Relaxed surfaces of La4ClAsSi2O8 (P21/m)

Miller indices refer to the conventional cell with roughly a = 7.3 Å, b = 11.2 Å, c = 6.3 Å, beta = 91.3°. A slab's termination, or an adsorbate's site, needn't be the most stable one. Unless it was free, the lattice is the bulk crystal's, which may come from another functional.

A (100) slab (4 As, 4 Cl, 16 La, 32 O and 8 Si atoms), relaxed in r2SCAN+rVV10:
64
Lattice="6.3025 0 0 0 11.1171 0 0 0 31.8191" pbc="T T F"
Cl 2.021 2.779 8.302
La 4.832 2.779 9.14
O 4.29 0.387 9.272
O 4.29 5.172 9.272
O 0.172 6.749 10.203
O 0.172 9.927 10.203
Si 5.399 0.005 10.405
Si 5.399 5.554 10.405
O 0.034 1.35 10.536
O 0.034 4.209 10.536
La 2.245 0.038 10.592
La 2.245 5.52 10.592
O 4.507 6.013 11.697
O 4.507 10.663 11.697
As 3.453 2.779 11.796
La 5.684 8.338 11.946
La 0.386 2.779 12.52
As 2.479 8.338 12.731
O 1.386 0.433 12.878
O 1.386 5.125 12.878
La 3.632 5.6 13.984
La 3.632 11.076 13.984
O 5.819 6.841 14.052
O 5.819 9.835 14.052
Si 0.497 0.026 14.176
Si 0.497 5.532 14.176
O 5.795 1.298 14.377
O 5.795 4.26 14.377
Cl 2.326 2.779 15.285
O 1.563 5.899 15.355
O 1.563 10.777 15.355
La 0.714 8.338 15.563
La 5.079 2.779 16.256
O 4.231 0.34 16.464
O 4.231 5.218 16.464
Cl 3.468 8.338 16.534
O 6.301 6.857 17.442
O 6.301 9.819 17.442
Si 5.297 5.585 17.643
Si 5.297 11.091 17.643
La 2.162 0.041 17.835
O 6.277 1.283 17.767
O 6.277 4.276 17.767
La 2.162 5.517 17.835
O 4.408 5.992 18.942
O 4.408 10.684 18.942
As 3.314 2.779 19.088
La 5.407 8.338 19.299
La 0.11 2.779 19.873
As 2.341 8.338 20.023
O 1.286 0.454 20.123
O 1.286 5.105 20.123
La 3.549 5.597 21.227
La 3.549 11.079 21.227
O 5.76 6.908 21.283
O 5.76 9.767 21.283
Si 0.395 5.564 21.414
Si 0.395 11.112 21.414
O 5.622 1.19 21.616
O 5.622 4.369 21.616
O 1.504 5.945 22.547
O 1.504 10.73 22.547
La 0.961 8.338 22.679
Cl 3.772 8.338 23.517

A (100) slab (4 As, 4 Cl, 16 La, 32 O and 8 Si atoms), relaxed in r2SCAN+rVV10:
64
Lattice="6.3025 0 0 0 11.1171 0 0 0 29.5538" pbc="T T F"
O 4.243 0.426 8.153
La 4.776 2.779 8.159
O 4.243 5.133 8.153
Cl 3.413 8.338 8.283
O 0.106 6.795 9.055
O 0.106 9.881 9.055
Si 5.386 0.006 9.243
Si 5.386 5.553 9.243
O 0.063 1.333 9.324
O 0.063 4.225 9.324
La 2.263 5.938 9.523
La 2.263 10.738 9.523
As 3.445 2.779 10.647
O 4.531 5.991 10.579
O 4.531 10.684 10.579
La 5.488 8.338 10.785
La 0.486 2.779 11.324
O 1.383 0.388 11.722
O 1.383 5.171 11.722
As 2.413 8.338 11.751
La 3.626 0.031 12.866
La 3.626 5.528 12.866
O 5.775 6.829 12.927
O 5.775 9.846 12.927
Si 0.481 0.019 13.026
Si 0.481 5.54 13.026
O 5.809 1.321 13.197
O 5.809 4.238 13.197
Cl 2.387 2.779 14.07
O 1.533 5.884 14.226
O 1.533 10.792 14.226
La 0.644 8.338 14.436
La 5.15 2.779 15.118
O 4.261 0.325 15.327
O 4.261 5.233 15.327
Cl 3.407 8.338 15.484
O 6.287 6.879 16.356
O 6.287 9.796 16.356
Si 5.313 5.578 16.528
Si 5.313 11.098 16.528
O 0.019 1.271 16.627
O 0.019 4.288 16.627
La 2.168 5.589 16.688
La 2.168 11.086 16.688
As 3.381 2.779 17.803
O 4.411 5.947 17.831
O 4.411 10.729 17.831
La 5.308 8.338 18.23
La 0.306 2.779 18.769
As 2.349 8.338 18.907
O 1.263 0.433 18.975
O 1.263 5.126 18.975
La 3.531 0.379 20.031
La 3.531 5.179 20.031
O 5.731 6.892 20.23
O 5.731 9.784 20.23
Si 0.408 5.564 20.31
Si 0.408 11.112 20.31
O 5.688 1.236 20.499
O 5.688 4.322 20.499
Cl 2.381 2.779 21.271
O 1.55 5.984 21.4
La 1.017 8.338 21.395
O 1.55 10.691 21.4

A (001) slab (4 As, 4 Cl, 16 La, 32 O and 8 Si atoms), relaxed in r2SCAN+rVV10:
64
Lattice="7.2952 0 0 0 11.1171 0 0 0 29.2853" pbc="T T F"
Cl 1.923 8.338 8.233
As 1.698 2.779 8.326
La 1.698 0.095 9.086
La 1.698 5.464 9.086
O 4.031 6.062 9.701
O 4.031 10.614 9.701
O 6.68 0.327 9.802
O 6.68 5.232 9.802
Si 5.313 5.59 10.582
Si 5.313 11.086 10.582
La 3.7 8.338 10.691
La 6.984 2.779 10.752
O 1.6 1.219 11.284
O 1.6 4.34 11.284
O 1.848 6.916 11.333
O 1.848 9.76 11.333
O 5.05 1.28 11.567
O 5.05 4.279 11.567
O 5.477 6.871 11.651
O 5.477 9.804 11.651
La 3.167 2.779 12.259
Si 1.709 5.607 12.297
Si 1.709 11.069 12.297
La 0.053 8.338 12.416
O 0.423 5.969 13.226
O 0.423 10.706 13.226
O 2.938 0.296 13.305
O 2.938 5.263 13.305
La 5.349 0.046 13.856
La 5.349 5.513 13.856
As 0.499 2.779 14.092
Cl 2.661 8.338 14.217
Cl 4.194 2.779 15.068
As 6.357 8.338 15.193
La 1.507 5.605 15.429
La 1.507 11.071 15.429
O 3.918 5.854 15.981
O 3.918 10.822 15.981
O 6.433 0.411 16.06
O 6.433 5.148 16.06
La 6.803 2.779 16.869
Si 5.147 0.048 16.988
Si 5.147 5.51 16.988
La 3.688 8.338 17.026
O 1.378 1.313 17.634
O 1.378 4.246 17.634
O 1.806 6.838 17.718
O 1.806 9.838 17.718
O 5.007 1.357 17.952
O 5.007 4.201 17.952
O 5.256 6.777 18.002
O 5.256 9.898 18.002
La 7.167 8.338 18.534
La 3.156 2.779 18.594
Si 1.543 0.031 18.703
Si 1.543 5.527 18.703
O 0.175 5.886 19.484
O 0.175 10.79 19.484
O 2.824 0.503 19.585
O 2.824 5.055 19.585
La 5.157 5.653 20.199
La 5.157 11.022 20.199
As 5.157 8.338 20.959
Cl 4.933 2.779 21.053

A (110) slab (4 As, 4 Cl, 16 La, 32 O and 8 Si atoms), relaxed in r2SCAN+rVV10:
64
Lattice="6.3025 0 0 -0.1696 13.2959 0 0 0 27.2888" pbc="T T F"
O 1.643 4.847 7.895
O 4.398 10.618 8.25
O 0.244 12.474 8.232
O 5.631 6.197 8.609
Cl 2.218 8.254 8.606
La 5.917 1.349 8.999
Si 0.5 5.128 8.976
Si 5.483 11.536 9.027
La 3.526 4.814 9.178
La 2.345 11.502 9.242
La 5.05 8.442 9.315
As 2.74 1.85 9.532
O 5.91 3.785 9.474
O 0.124 10.462 9.843
O 4.601 12.598 9.91
O 1.418 5.421 10.359
O 4.166 6.592 10.91
O 5.898 1.378 11.392
O -0.047 8.059 11.448
O 1.272 12.603 11.37
As 3.403 10.017 11.715
La 0.661 3.541 11.787
La 3.679 0.255 12.044
Si 5.252 6.932 12.079
La 2.12 7.052 12.213
Si 0.569 0.358 12.251
La 0.271 10.436 12.312
Cl 3.413 4.08 12.605
O -0.073 5.736 12.618
O 1.607 1.34 13.019
O 5.69 12.719 13.122
O 4.385 7.316 13.399
O 1.239 8.686 13.89
O 6.236 3.283 14.167
O 4.187 1.366 14.269
O 5.698 10.266 14.671
Cl 2.211 11.922 14.684
Si 5.225 2.348 15.037
La 5.353 5.566 14.977
La 3.505 8.95 15.075
La 2.115 2.451 15.245
Si 0.372 9.07 15.209
La 4.963 12.461 15.502
As 2.222 5.985 15.573
O 5.672 7.943 15.84
O 6.198 1.328 15.896
O 4.352 3.399 15.919
O 1.458 9.41 16.379
O 4.207 10.581 16.93
O 1.023 3.404 17.379
O 5.5 5.54 17.445
As 3.054 0.856 17.756
O 6.017 12.217 17.815
La 3.279 4.5 18.047
La 0.575 7.56 17.974
La 2.098 11.188 18.111
La 6.18 1.357 18.289
Si 0.141 4.466 18.261
Si 5.125 10.874 18.313
Cl 3.406 7.748 18.683
O -0.006 9.805 18.68
O 1.226 5.384 19.039
O 5.381 3.528 19.056
O 3.982 11.155 19.394

A (100) slab (6 As, 6 Cl, 24 La, 48 O and 12 Si atoms), relaxed in r2SCAN+rVV10 with the first 40 atoms held:
96
Lattice="6.3025 0 0 0 11.1171 0 0 0 39.1123" pbc="T T F"
Cl 2.393 2.779 15.113
O 1.543 5.868 15.368
O 1.543 10.807 15.368
La 0.701 8.338 15.573
La 5.092 2.779 16.246
O 4.251 0.31 16.452
O 4.251 5.249 16.452
Cl 3.4 8.338 16.706
O 6.298 6.878 17.479
O 6.298 9.798 17.479
Si 5.303 5.592 17.653
Si 5.303 11.083 17.653
O 6.299 1.268 17.756
O 6.299 4.29 17.756
La 2.176 5.572 17.835
La 2.176 11.104 17.835
As 3.308 2.779 18.889
O 4.406 5.975 18.955
O 4.406 10.7 18.955
La 5.34 8.338 19.334
La 0.284 2.779 19.778
O 1.219 0.417 20.157
O 1.219 5.142 20.157
As 2.316 8.338 20.223
La 3.448 0.013 21.277
La 3.448 5.545 21.277
O 5.628 6.827 21.357
O 5.628 9.849 21.357
Si 0.322 0.034 21.459
Si 0.322 5.525 21.459
O 5.629 1.319 21.633
O 5.629 4.239 21.633
Cl 2.224 2.779 22.406
O 1.373 5.868 22.661
O 1.373 10.807 22.661
La 0.532 8.338 22.866
La 4.923 2.779 23.539
O 4.082 0.31 23.745
O 4.082 5.249 23.745
Cl 3.231 8.338 23.999
Cl 2.021 2.779 8.266
La 4.835 2.779 9.111
O 4.293 0.379 9.258
O 4.293 5.179 9.258
O 0.173 6.753 10.206
O 0.173 9.923 10.206
Si 5.398 0.002 10.396
Si 5.398 5.556 10.396
O 0.033 1.348 10.52
O 0.033 4.211 10.52
La 2.244 0.045 10.577
La 2.244 5.513 10.577
As 3.445 2.779 11.738
O 4.503 6.01 11.689
O 4.503 10.666 11.689
La 5.683 8.338 11.956
La 0.383 2.779 12.499
As 2.486 8.338 12.786
O 1.378 0.423 12.867
O 1.378 5.136 12.867
La 3.626 5.575 13.973
La 3.626 11.101 13.973
O 5.813 6.841 14.059
O 5.813 9.835 14.059
Si 0.489 0.03 14.171
Si 0.489 5.528 14.171
O 5.786 1.305 14.352
O 5.786 4.254 14.352
O 6.14 6.863 24.76
O 6.14 9.812 24.76
Si 5.136 5.589 24.942
Si 5.136 11.087 24.942
La 1.999 0.016 25.139
O 6.114 1.282 25.054
O 6.114 4.276 25.054
La 1.999 5.542 25.139
O 4.246 5.981 26.245
O 4.246 10.694 26.245
As 3.138 2.779 26.327
La 5.241 8.338 26.613
La 6.244 2.779 27.156
O 1.121 0.451 27.424
O 1.121 5.108 27.424
As 2.179 8.338 27.374
La 3.38 5.604 28.535
La 3.38 11.072 28.535
O 5.591 6.907 28.592
O 5.591 9.769 28.592
Si 0.226 5.561 28.717
Si 0.226 11.115 28.717
O 5.452 1.194 28.906
O 5.452 4.364 28.906
O 1.331 5.938 29.854
O 1.331 10.738 29.854
La 0.789 8.338 30.001
Cl 3.603 8.338 30.847
